Crystal record: InCrF4 (P-43m)

This crystal was modelled from InTiF4 (P-43m; itself a randomly generated crystal) by replacing Ti by Cr.

Structure relaxed by PBEsol in the program Quantum ESPRESSO. Relaxed separately: the machine-learned potential MACE-MPA-0.

Computing times, on virtual CPUs of a shared server
Method | k-points | One run
PBEsol (Quantum ESPRESSO) | 7×7×7 | 1.8 min on 2 CPUs
MACE-MPA-0 | n/a | under 1 s on 1 CPU
One run is the wall time to compute the 6-atom cell from scratch, at fixed geometry with those k-points, plus any analysis of its bands, orbitals and charges, which differs between methods.

A machine-learned potential finds that this structure, once disturbed, distorts and gains at least 239 meV per atom. The density of states is a broadened average over interpolated bands, and can be 20% or more from the value at the Fermi level itself. PBEsol often misses the gap of magnetic compounds like this one. Bulk InCrF4 was computed with parallel spins. At its relaxed geometry under PBEsol, the lower of two antiparallel starts ends within 15 meV per magnetic atom, so the true order is left open.

data_InCrF4
_symmetry_space_group_name_H-M 'P-43m'
_symmetry_Int_Tables_number 215
_cell_length_a 4.959
_cell_length_b 4.959
_cell_length_c 4.959
_cell_angle_alpha 90
_cell_angle_beta 90
_cell_angle_gamma 90
loop_
_atom_site_label
_atom_site_fract_x
_atom_site_fract_y
_atom_site_fract_z
F1 0.2132 0.2132 0.7868
Cr1 0 0 0
In1 0.5 0.5 0.5

Property | Method and value
Formation energy (eV/atom) | PBEsol gives −1.940
Spin moment per atom (μB) | PBEsol gives 0.50
Volume per atom (Å³) | PBEsol gives 20.33, MACE-MPA-0 gives 22.50
Density of states at E_F (states/eV per atom) | PBEsol gives 0.98

It has no band gap in PBEsol, and the states at the Fermi level are mainly Cr d.

At 0 K, MACE-MPA-0 finds almost no stiffness against one strain.